Relaxed crystal structures

MnVF6 (P-1), relaxed in r2SCAN+U:
{"group": "P-1", "cell": {"a": 5.487, "b": 5.42, "c": 5.464, "alpha": 56.62, "beta": 56.96, "gamma": 56.46}, "sites": [["Mn", "1a", 0, 0, 0], ["V", "1h", 0.5, 0.5, 0.5], ["F", "2i", 0.3812, 0.1548, 0.7331], ["F", "2i", 0.7332, 0.384, 0.1513], ["F", "2i", 0.1514, 0.735, 0.3764]]}
